Relaxed structures: P6222 NbSi2(10-10) on F-43m BAs(110)

1 cell of NbSi2(10-10) on 2 of BAs(110), with [1-210] along [001]; the film is strained by +2.8% and −0.1% in the plane and −0.4% along its normal. The learned potential PET-MAD placed the film on the substrate, for up to three pairs of terminations. DFT then relaxed up to 6 Å on each side of the interface, with the rest of the substrate held and the rest of the film rigid, and the same atoms of each slab alone.

The interface (28 As, 28 B, 9 Nb and 18 Si atoms), relaxed in r2SCAN+rVV10:
83
Lattice="0 4.7805 0 -6.7606 0 0 0 0 48" pbc="T T F"
As -3.384 1.116 6.568
As -0.004 1.116 6.568
B -5.073 2.119 7.095
B -1.693 2.119 7.095
As -5.071 3.611 8.409
As -1.69 3.611 8.409
B -3.381 4.776 8.394
B -0.001 4.776 8.394
As -6.758 1.188 10.095
As -3.378 1.188 10.095
B -5.068 2.383 10.112
B -1.688 2.383 10.112
B -3.38 0 11.787
B 0 0 11.787
As -5.07 3.585 11.787
As -1.69 3.585 11.787
As -3.38 1.195 13.478
As 0 1.195 13.478
B -5.07 2.39 13.478
B -1.69 2.39 13.478
B -3.38 0 15.168
B 0 0 15.168
As -5.07 3.585 15.168
As -1.69 3.585 15.168
As -3.38 1.195 16.858
As 0 1.195 16.858
B -5.07 2.39 16.858
B -1.69 2.39 16.858
B -3.38 0 18.548
B 0 0 18.548
As -5.07 3.585 18.548
As -1.69 3.585 18.548
As -3.38 1.195 20.238
As 0 1.195 20.238
B -5.07 2.39 20.238
B -1.69 2.39 20.238
B -3.38 0 21.928
B 0 0 21.928
As -5.07 3.585 21.928
As -1.69 3.585 21.928
As -3.38 1.195 23.619
As 0 1.195 23.619
B -5.07 2.39 23.619
B -1.69 2.39 23.619
B -3.391 0.001 25.325
As -5.071 3.576 25.313
As -1.706 3.587 25.291
B -0.002 4.764 25.296
B -1.702 2.365 26.93
As -0.013 1.198 26.977
B -5.086 2.375 27.006
As -3.393 1.177 27.056
As -1.672 3.523 28.649
B -0.028 0.049 28.681
As -5.139 3.606 28.665
B -3.361 4.722 28.773
Nb -1.072 1.47 30.231
Si -3.346 0.452 30.81
Si -5.645 2.671 30.847
Si -1.116 3.875 31.517
Nb -5.658 0.37 32.195
Nb -3.402 2.737 32.241
Si -1.142 1.539 32.99
Si -3.384 0.405 33.603
Si -5.66 2.673 33.612
Nb -1.129 3.929 34.279
Si -5.638 0.402 34.896
Si -3.394 2.683 34.903
Si -1.141 1.532 35.596
Nb -3.395 0.343 36.323
Nb -5.65 2.732 36.326
Si -1.141 3.932 37.095
Si -5.669 0.29 37.71
Si -3.372 2.788 37.708
Nb -1.14 1.539 38.35
Si -3.436 0.286 38.962
Si -5.604 2.798 38.962
Si -1.143 3.93 39.78
Nb -5.647 0.374 40.408
Nb -3.395 2.688 40.407
Si -1.141 1.534 41.084
Si -3.154 0.197 41.462
Si -5.877 2.862 41.468

The strained slab of P6222 NbSi2(10-10) alone (9 Nb and 18 Si atoms), relaxed in r2SCAN+rVV10:
27
Lattice="0 4.7805 0 -6.7606 0 0 0 0 25.6" pbc="T T F"
Nb -1.22 1.378 7.254
Si -5.806 2.502 7.749
Si -3.394 0.251 7.751
Si -1.221 3.768 8.309
Nb -5.733 0.165 9.048
Nb -3.47 2.59 9.048
Si -1.221 1.377 9.872
Si -3.462 0.249 10.448
Si -5.74 2.506 10.448
Nb -1.221 3.768 11.135
Si -5.721 0.23 11.758
Si -3.483 2.524 11.758
Si -1.221 1.378 12.465
Nb -3.475 0.183 13.18
Nb -5.729 2.571 13.183
Si -1.221 3.771 13.952
Si -5.749 0.13 14.567
Si -3.451 2.628 14.565
Nb -1.219 1.379 15.207
Si -3.515 0.125 15.819
Si -5.683 2.638 15.819
Si -1.222 3.77 16.637
Nb -5.727 0.214 17.266
Nb -3.474 2.528 17.265
Si -1.22 1.374 17.941
Si -3.234 0.037 18.319
Si -5.957 2.701 18.325

The interface (28 As, 28 B, 9 Nb and 18 Si atoms), relaxed in r2SCAN+rVV10:
83
Lattice="0 4.7805 0 -6.7606 0 0 0 0 50.4" pbc="T T F"
As -3.384 1.116 7.592
As -0.004 1.116 7.592
B -5.073 2.119 8.119
B -1.693 2.119 8.119
As -5.071 3.611 9.434
As -1.69 3.611 9.434
B -3.381 4.776 9.418
B -0.001 4.776 9.418
As -6.758 1.188 11.12
As -3.378 1.188 11.12
B -5.068 2.383 11.137
B -1.688 2.383 11.137
B -3.38 0 12.812
B 0 0 12.812
As -5.07 3.585 12.812
As -1.69 3.585 12.812
As -3.38 1.195 14.502
As 0 1.195 14.502
B -5.07 2.39 14.502
B -1.69 2.39 14.502
B -3.38 0 16.192
B 0 0 16.192
As -5.07 3.585 16.192
As -1.69 3.585 16.192
As -3.38 1.195 17.882
As 0 1.195 17.882
B -5.07 2.39 17.882
B -1.69 2.39 17.882
B -3.38 0 19.573
B 0 0 19.573
As -5.07 3.585 19.573
As -1.69 3.585 19.573
As -3.38 1.195 21.263
As 0 1.195 21.263
B -5.07 2.39 21.263
B -1.69 2.39 21.263
B -3.38 0 22.953
B 0 0 22.953
As -5.07 3.585 22.953
As -1.69 3.585 22.953
As -3.38 1.195 24.643
As 0 1.195 24.643
B -5.07 2.39 24.643
B -1.69 2.39 24.643
B -6.756 0.004 26.342
As -5.07 3.58 26.327
As -1.68 3.585 26.331
B -3.375 4.764 26.315
As -6.753 1.194 28.049
As -3.365 1.188 27.979
B -5.05 2.37 28.003
B -1.693 2.373 28.013
B -3.377 0.042 29.68
As -5.027 3.55 29.68
As -1.713 3.583 29.692
B -6.743 4.699 29.69
Si -3.584 1.257 31.322
Si -6.749 0.658 31.563
Si -1.443 2.483 31.909
Nb -5.45 2.837 32.196
Si -3.301 4.138 32.815
Si -5.397 0.499 33.493
Nb -3.179 1.74 33.997
Nb -0.939 4.027 33.986
Si -5.434 2.868 34.869
Si -0.915 1.711 35.369
Si -3.16 4.011 35.485
Nb -5.43 0.484 36.146
Si -3.167 1.725 36.769
Si -0.916 4.006 36.768
Si -5.426 2.865 37.424
Nb -0.917 1.671 38.159
Nb -3.173 4.061 38.16
Si -5.426 0.477 38.933
Si -3.154 1.615 39.577
Si -0.932 4.118 39.574
Nb -5.425 2.865 40.167
Si -0.881 1.595 40.965
Si -3.208 4.136 40.966
Si -5.425 0.477 41.536
Nb -3.184 1.746 42.195
Nb -0.903 3.986 42.194
Si -5.425 2.861 42.864

The strained slab of P6222 NbSi2(10-10) alone (9 Nb and 18 Si atoms), relaxed in r2SCAN+rVV10:
27
Lattice="0 4.7805 0 -6.7606 0 0 0 0 25.6" pbc="T T F"
Si -3.294 1.429 7.05
Si -6.411 0.238 7.105
Nb -5.419 2.689 7.796
Si -1.154 1.695 8.145
Si -3.165 3.972 8.175
Si -5.214 0.258 9.112
Nb -0.916 3.959 9.602
Nb -3.152 1.627 9.75
Si -5.419 2.784 10.483
Si -0.889 1.651 11.076
Si -3.118 3.937 11.114
Nb -5.396 0.396 11.767
Si -3.136 1.649 12.426
Si -0.885 3.929 12.425
Si -5.395 2.789 13.081
Nb -0.886 1.595 13.816
Nb -3.142 3.984 13.817
Si -5.395 0.4 14.589
Si -3.123 1.538 15.234
Si -0.901 4.041 15.23
Nb -5.394 2.788 15.824
Si -0.85 1.518 16.622
Si -3.177 4.06 16.623
Si -5.394 0.401 17.193
Nb -3.153 1.669 17.852
Nb -0.872 3.909 17.85
Si -5.394 2.784 18.521

The interface (28 As, 28 B, 9 Nb and 18 Si atoms), relaxed in r2SCAN+rVV10:
83
Lattice="0 4.7805 0 -6.7606 0 0 0 0 50.4" pbc="T T F"
As -3.384 1.116 7.661
As -0.004 1.116 7.661
B -5.073 2.119 8.188
B -1.693 2.119 8.188
As -5.071 3.611 9.502
As -1.69 3.611 9.502
B -3.381 4.776 9.487
B -0.001 4.776 9.487
As -6.758 1.188 11.189
As -3.378 1.188 11.189
B -5.068 2.383 11.205
B -1.688 2.383 11.205
B -3.38 0 12.881
B 0 0 12.881
As -5.07 3.585 12.881
As -1.69 3.585 12.881
As -3.38 1.195 14.571
As 0 1.195 14.571
B -5.07 2.39 14.571
B -1.69 2.39 14.571
B -3.38 0 16.261
B 0 0 16.261
As -5.07 3.585 16.261
As -1.69 3.585 16.261
As -3.38 1.195 17.951
As 0 1.195 17.951
B -5.07 2.39 17.951
B -1.69 2.39 17.951
B -3.38 0 19.641
B 0 0 19.641
As -5.07 3.585 19.641
As -1.69 3.585 19.641
As -3.38 1.195 21.331
As 0 1.195 21.331
B -5.07 2.39 21.331
B -1.69 2.39 21.331
B -3.38 0 23.022
B 0 0 23.022
As -5.07 3.585 23.022
As -1.69 3.585 23.022
As -3.38 1.195 24.712
As 0 1.195 24.712
B -5.07 2.39 24.712
B -1.69 2.39 24.712
As -5.067 3.583 26.384
As -1.693 3.589 26.412
B -6.757 4.779 26.398
B -3.38 4.777 26.399
As -3.37 1.18 28.1
As -0.008 1.207 28.081
B -5.056 2.382 28.058
B -1.698 2.363 28.076
As -5.078 3.655 29.671
B -0.047 4.766 29.707
B -3.35 0.028 29.823
As -1.726 3.459 29.856
Si -0.818 0.391 31.526
Si -3.231 1.099 31.657
Si -5.205 2.68 31.789
Nb -1.042 2.706 32.682
Nb -5.489 0.294 32.901
Si -3.253 3.847 33.467
Si -1.02 0.236 34.188
Si -5.564 2.697 34.257
Nb -3.278 1.443 34.855
Si -5.532 0.22 35.538
Si -1.046 2.708 35.498
Si -3.284 3.845 36.14
Nb -1.034 0.262 36.913
Nb -5.54 2.654 36.911
Si -3.286 1.462 37.663
Si -5.541 0.326 38.322
Si -1.029 2.592 38.324
Nb -3.285 3.85 38.942
Si -1.03 0.306 39.638
Si -5.541 2.61 39.639
Si -3.287 1.458 40.212
Nb -5.524 0.269 41.014
Nb -1.051 2.641 41.015
Si -3.288 3.847 41.78
Si -1.062 0.329 42.367
Si -5.498 2.581 42.36
Nb -3.281 1.458 42.818

The strained slab of P6222 NbSi2(10-10) alone (9 Nb and 18 Si atoms), relaxed in r2SCAN+rVV10:
27
Lattice="0 4.7805 0 -6.7606 0 0 0 0 25.6" pbc="T T F"
Si -1.301 0.118 7.229
Si -5.3 2.72 7.23
Si -3.301 1.418 7.713
Nb -5.571 0.248 8.299
Nb -1.031 2.589 8.299
Si -3.301 3.809 9.034
Si -1.04 0.164 9.736
Si -5.562 2.672 9.735
Nb -3.301 1.419 10.403
Si -5.542 0.177 11.004
Si -1.06 2.66 11.005
Si -3.301 3.809 11.679
Nb -1.048 0.222 12.421
Nb -5.554 2.614 12.418
Si -3.301 1.422 13.171
Si -5.556 0.286 13.829
Si -1.043 2.553 13.831
Nb -3.3 3.81 14.449
Si -1.045 0.266 15.145
Si -5.555 2.57 15.146
Si -3.301 1.418 15.72
Nb -5.538 0.229 16.521
Nb -1.066 2.601 16.522
Si -3.302 3.807 17.288
Si -1.076 0.289 17.875
Si -5.512 2.541 17.867
Nb -3.295 1.418 18.325
